Relaxed point defects in CaNiSi3 (Cmmm)

Each is one defect in a periodic cell, named by the atoms that it adds and removes. Nearby atoms may have rearranged, and its site needn't be the most stable one. Unless it was free, the lattice is the bulk crystal's, which may come from another functional.

One Ca vacancy (Ca17Ni18Si54), relaxed in r2SCAN:
89
Lattice="11.7175 0 0 0 0 -12.0448 -5.8588 10.6326 0" pbc="T T T"
Si 0 1.217 -10.188
Ni 5.859 2.317 -10.055
Si -1.915 4.593 -10.133
Si 1.915 4.593 -10.133
Si 5.859 4.628 -10.06
Si -1.959 9.458 -10.073
Si 1.959 9.458 -10.073
Si 3.914 1.17 -9.975
Si 7.804 1.17 -9.975
Ni 1.971 2.306 -10.017
Ni 9.746 2.306 -10.017
Si 0 6.003 -10.049
Si 3.884 5.999 -10.041
Si 7.833 5.999 -10.041
Ni -3.914 8.321 -10.048
Ni 0 8.319 -10.031
Ni 3.914 8.321 -10.048
Si 5.859 9.491 -9.972
Ca 0 3.536 -8.067
Si 2.003 1.176 -8.019
Si 5.859 1.184 -8.038
Si 9.714 1.176 -8.019
Ca 3.898 3.574 -8.043
Ca 7.82 3.574 -8.043
Ca -1.954 7.084 -8.043
Ca 1.954 7.084 -8.043
Ca 5.859 7.067 -8.036
Si -3.939 9.456 -8.036
Si 0 9.46 -8.022
Si 3.939 9.456 -8.036
Si 0 1.168 -6.022
Si 3.897 1.185 -6.022
Si 7.821 1.185 -6.022
Ni 1.938 2.323 -6.022
Ni 5.859 2.313 -6.022
Ni 9.779 2.323 -6.022
Si -1.943 4.623 -6.022
Si 1.943 4.623 -6.022
Si 5.859 4.613 -6.022
Si 0 6.009 -6.022
Si 3.901 6.018 -6.022
Si 7.816 6.018 -6.022
Ni -3.898 8.321 -6.022
Ni 0 8.311 -6.022
Ni 3.898 8.321 -6.022
Si -1.946 9.464 -6.022
Si 1.946 9.464 -6.022
Si 5.859 9.452 -6.022
Si 2.003 1.176 -4.026
Si 5.859 1.184 -4.007
Si 9.714 1.176 -4.026
Ca 0 3.536 -3.977
Ca 3.898 3.574 -4.002
Ca 7.82 3.574 -4.002
Ca -1.954 7.084 -4.002
Ca 1.954 7.084 -4.002
Ca 5.859 7.067 -4.009
Si -3.939 9.456 -4.009
Si 0 9.46 -4.023
Si 3.939 9.456 -4.009
Si 3.914 1.17 -2.069
Si 7.804 1.17 -2.069
Si 5.859 9.491 -2.073
Ni 1.971 2.306 -2.028
Ni 5.859 2.317 -1.99
Ni 9.746 2.306 -2.028
Si 5.859 4.628 -1.985
Si 0 6.003 -1.995
Si 3.884 5.999 -2.004
Si 7.833 5.999 -2.004
Ni -3.914 8.321 -1.997
Ni 0 8.319 -2.014
Ni 3.914 8.321 -1.997
Si -1.959 9.458 -1.972
Si 1.959 9.458 -1.972
Si 0 1.217 -1.857
Si -1.915 4.593 -1.911
Si 1.915 4.593 -1.911
Si 1.795 1.231 0
Si 5.859 1.17 0
Si 9.923 1.231 0
Ca 3.894 3.516 0
Ca 7.824 3.516 0
Ca -1.947 7.084 0
Ca 1.947 7.084 0
Ca 5.859 7.111 0
Si -3.846 9.496 0
Si 0 9.456 0
Si 3.846 9.496 0

One Ni vacancy (Ca18Ni17Si54), relaxed in r2SCAN:
89
Lattice="11.7175 0 0 0 0 -12.0448 -5.8588 10.6326 0" pbc="T T T"
Si 2.033 1.156 -12.037
Si 9.684 1.156 -12.037
Ca 3.918 3.557 -12.041
Ca 7.799 3.557 -12.041
Ca -1.942 7.112 -12.032
Ca 1.942 7.112 -12.032
Ca 5.859 7.051 -12.029
Si 0 9.469 -11.878
Si 0 1.138 -10.037
Si 3.909 1.165 -10.037
Si 7.809 1.165 -10.037
Ni 1.945 2.282 -10.037
Ni 5.859 2.327 -10.037
Ni 9.773 2.282 -10.037
Si -1.953 4.577 -10.037
Si 1.953 4.577 -10.037
Si 5.859 4.626 -10.037
Si 0 5.889 -10.037
Si 3.883 6.019 -10.037
Si 7.835 6.019 -10.037
Ni -3.823 8.343 -10.037
Ni 3.823 8.343 -10.037
Si -1.757 9.442 -10.037
Si 1.757 9.442 -10.037
Si 5.859 9.409 -10.037
Si 0 9.469 -8.197
Si 2.033 1.156 -8.038
Si 5.859 1.19 -8.005
Si 9.684 1.156 -8.038
Ca 0 3.505 -8.017
Ca 3.918 3.557 -8.034
Ca 7.799 3.557 -8.034
Ca -1.942 7.112 -8.043
Ca 1.942 7.112 -8.043
Ca 5.859 7.051 -8.045
Si -4.02 9.448 -8.02
Si 4.02 9.448 -8.02
Si 5.859 9.46 -6.175
Si 3.92 1.166 -6.11
Si 7.797 1.166 -6.11
Ni 0 8.346 -6.102
Ni 1.961 2.302 -6.035
Ni 5.859 2.325 -5.982
Ni 9.757 2.302 -6.035
Si -1.954 4.614 -6.036
Si 1.954 4.614 -6.036
Si 5.859 4.63 -6.006
Si 0 6.021 -6.047
Si 3.904 6.013 -6.018
Si 7.813 6.013 -6.018
Ni -3.9 8.31 -6.02
Ni 3.9 8.31 -6.02
Si 0 1.167 -5.901
Si -1.96 9.459 -5.906
Si 1.96 9.459 -5.906
Si 1.823 1.171 -4.015
Si 5.859 1.166 -4.015
Si 9.895 1.171 -4.015
Ca 3.879 3.526 -4.015
Ca 7.838 3.526 -4.015
Ca 0 3.586 -4.015
Ca -1.929 7.053 -4.015
Ca 1.929 7.053 -4.015
Ca 5.859 7.146 -4.015
Si 0 9.438 -4.015
Si -3.769 9.463 -4.015
Si 3.769 9.463 -4.015
Si 0 1.167 -2.129
Si -1.96 9.459 -2.124
Si 1.96 9.459 -2.124
Ni 1.961 2.302 -1.995
Ni 5.859 2.325 -2.048
Ni 9.757 2.302 -1.995
Si -1.954 4.614 -1.994
Si 1.954 4.614 -1.994
Si 5.859 4.63 -2.024
Si 0 6.021 -1.983
Si 3.904 6.013 -2.012
Si 7.813 6.013 -2.012
Ni -3.9 8.31 -2.01
Ni 3.9 8.31 -2.01
Si 3.92 1.166 -1.92
Si 7.797 1.166 -1.92
Ni 0 8.346 -1.928
Si 5.859 9.46 -1.855
Si 5.859 1.19 -0.025
Ca 0 3.505 -0.013
Si -4.02 9.448 -0.01
Si 4.02 9.448 -0.01

One Si vacancy (Ca18Ni18Si53), relaxed in r2SCAN:
89
Lattice="11.7175 0 0 0 0 -12.0448 -5.8588 10.6326 0" pbc="T T T"
Ca 0 3.609 -11.968
Ca -1.9 7.051 -11.953
Ca 1.9 7.051 -11.953
Si -3.867 9.448 -12.036
Si 3.867 9.448 -12.036
Si 0 1.169 -10.037
Si 3.908 1.183 -10.037
Si 7.81 1.183 -10.037
Ni 1.96 2.306 -10.037
Ni 5.859 2.308 -10.037
Ni 9.757 2.306 -10.037
Si -2.035 4.618 -10.037
Si 2.035 4.618 -10.037
Si 5.859 4.606 -10.037
Si 3.928 5.959 -10.037
Si 7.789 5.959 -10.037
Ni -3.948 8.277 -10.037
Ni 3.948 8.277 -10.037
Ni 0 8.72 -10.037
Si -2.068 9.472 -10.037
Si 2.068 9.472 -10.037
Si 5.859 9.458 -10.037
Ca 0 3.609 -8.107
Ca -1.9 7.051 -8.122
Ca 1.9 7.051 -8.122
Si 1.901 1.174 -8.026
Si 5.859 1.19 -8.029
Si 9.817 1.174 -8.026
Ca 3.902 3.538 -8.026
Ca 7.816 3.538 -8.026
Ca 5.859 7.082 -8.027
Si -3.867 9.448 -8.039
Si 3.867 9.448 -8.039
Si 0 9.473 -7.924
Si 0 1.166 -6.122
Si -1.948 9.455 -6.08
Si 1.948 9.455 -6.08
Si 3.901 1.173 -5.969
Si 7.816 1.173 -5.969
Ni 1.945 2.313 -6.019
Ni 5.859 2.315 -6.03
Ni 9.773 2.313 -6.019
Si -1.945 4.615 -6.049
Si 1.945 4.615 -6.049
Si 5.859 4.622 -6.03
Si 0 6.005 -6.011
Si 3.893 6.016 -6.039
Si 7.824 6.016 -6.039
Ni -3.899 8.316 -6.034
Ni 0 8.291 -5.987
Ni 3.899 8.316 -6.034
Si 5.859 9.452 -5.946
Si 2.032 1.17 -4.015
Si 5.859 1.18 -4.015
Si 9.686 1.17 -4.015
Ca 0 3.515 -4.015
Ca 3.908 3.572 -4.015
Ca 7.809 3.572 -4.015
Ca 5.859 7.045 -4.015
Ca -1.969 7.089 -4.015
Ca 1.969 7.089 -4.015
Si -3.987 9.45 -4.015
Si 0 9.455 -4.015
Si 3.987 9.45 -4.015
Si 3.901 1.173 -2.061
Si 7.816 1.173 -2.061
Si 5.859 9.452 -2.084
Ni 1.945 2.313 -2.01
Ni 5.859 2.315 -1.999
Ni 9.773 2.313 -2.01
Si -1.945 4.615 -1.981
Si 1.945 4.615 -1.981
Si 5.859 4.622 -1.999
Si 0 6.005 -2.019
Si 3.893 6.016 -1.991
Si 7.824 6.016 -1.991
Ni -3.899 8.316 -1.996
Ni 0 8.291 -2.043
Ni 3.899 8.316 -1.996
Si 0 1.166 -1.908
Si -1.948 9.455 -1.95
Si 1.948 9.455 -1.95
Si 0 9.473 -0.106
Si 1.901 1.174 -0.004
Si 5.859 1.19 -0.001
Si 9.817 1.174 -0.004
Ca 3.902 3.538 -0.004
Ca 7.816 3.538 -0.004
Ca 5.859 7.082 -0.003
